Relaxed crystal structures

Sr5V3O13 (P63/m), relaxed in r2SCAN:
{"group": "P6_3/m", "cell": {"a": 10.072, "c": 7.426}, "sites": [["Sr", "4f", "1/3", "2/3", 0.0014], ["Sr", "6h", 0.0097, 0.2561, 0.25], ["V", "6h", 0.3996, 0.3665, 0.25], ["O", "2a", 0, 0, 0.25], ["O", "6h", 0.1625, 0.6787, 0.25], ["O", "6h", 0.5327, 0.1292, 0.25], ["O", "12i", 0.094, 0.3433, 0.5669]]}

SrV2O5 (Pmmn), relaxed in r2SCAN:
{"group": "Pmmn", "origin": 2, "cell": {"a": 3.705, "b": 11.195, "c": 5.126}, "sites": [["Sr", "2a", 0.25, 0.25, 0.1315], ["V", "4e", 0.25, 0.5955, 0.3935], ["O", "2b", 0.25, 0.75, 0.5464], ["O", "4e", 0.25, 0.0736, 0.4855], ["O", "4e", 0.25, 0.6167, 0.0755]]}

Sr8V6O19 (Amm2), relaxed in r2SCAN:
{"group": "Amm2", "cell": {"a": 5.465, "b": 5.466, "c": 28.035}, "sites": [["Sr", "2a", 0, 0, -0.0035], ["Sr", "2a", 0, 0, 0.1299], ["Sr", "2a", 0, 0, 0.2669], ["Sr", "2a", 0, 0, 0.402], ["Sr", "2b", 0.5, 0, 0.5], ["Sr", "2b", 0.5, 0, 0.6307], ["Sr", "2b", 0.5, 0, 0.7669], ["Sr", "2b", 0.5, 0, 0.9013], ["V", "2a", 0, 0, 0.5605], ["V", "2a", 0, 0, 0.7023], ["V", "2a", 0, 0, 0.8357], ["V", "2b", 0.5, 0, 0.0581], ["V", "2b", 0.5, 0, 0.1911], ["V", "2b", 0.5, 0, 0.3472], ["O", "2a", 0, 0, 0.4894], ["O", "2a", 0, 0, 0.6361], ["O", "2a", 0, 0, 0.7666], ["O", "2a", 0, 0, 0.9079], ["O", "2b", 0.5, 0, 0.1303], ["O", "2b", 0.5, 0, 0.4101], ["O", "2b", 0.5, 0, 0.9886], ["O", "8f", 0.25, 0.2499, 0.5623], ["O", "8f", 0.2574, 0.2426, 0.3343], ["O", "8f", 0.2604, 0.2398, 0.2048]]}

Sr8V6O19 (Pmmm), relaxed in r2SCAN:
{"group": "Pmmm", "cell": {"a": 3.833, "b": 3.818, "c": 28.126}, "sites": [["Sr", "2t", 0.5, 0.5, 0.0727], ["Sr", "2t", 0.5, 0.5, 0.2044], ["Sr", "2q", 0, 0, 0.4321], ["Sr", "2q", 0, 0, 0.2986], ["V", "1a", 0, 0, 0], ["V", "2q", 0, 0, 0.1405], ["V", "1h", 0.5, 0.5, 0.5], ["V", "2t", 0.5, 0.5, 0.3621], ["O", "1b", 0.5, 0, 0], ["O", "2q", 0, 0, 0.0652], ["O", "2r", 0, 0.5, 0.1375], ["O", "2s", 0.5, 0, 0.1381], ["O", "2q", 0, 0, 0.2099], ["O", "1d", 0.5, 0, 0.5], ["O", "1g", 0, 0.5, 0.5], ["O", "2t", 0.5, 0.5, 0.4326], ["O", "2r", 0, 0.5, 0.363], ["O", "2s", 0.5, 0, 0.363], ["O", "2t", 0.5, 0.5, 0.2923]]}

Sr3LaV3O10 (P4/mmm), relaxed in r2SCAN:
{"group": "P4/mmm", "cell": {"a": 3.836, "c": 28.227}, "sites": [["La", "2h", 0.5, 0.5, 0.0719], ["Sr", "2h", 0.5, 0.5, 0.2067], ["Sr", "2g", 0, 0, 0.4325], ["Sr", "2g", 0, 0, 0.3001], ["V", "1a", 0, 0, 0], ["V", "2g", 0, 0, 0.1418], ["V", "1d", 0.5, 0.5, 0.5], ["V", "2h", 0.5, 0.5, 0.363], ["O", "2f", 0, 0.5, 0], ["O", "2g", 0, 0, 0.0697], ["O", "4i", 0, 0.5, 0.1372], ["O", "2g", 0, 0, 0.2113], ["O", "2e", 0, 0.5, 0.5], ["O", "2h", 0.5, 0.5, 0.4328], ["O", "4i", 0, 0.5, 0.3637], ["O", "2h", 0.5, 0.5, 0.293]]}
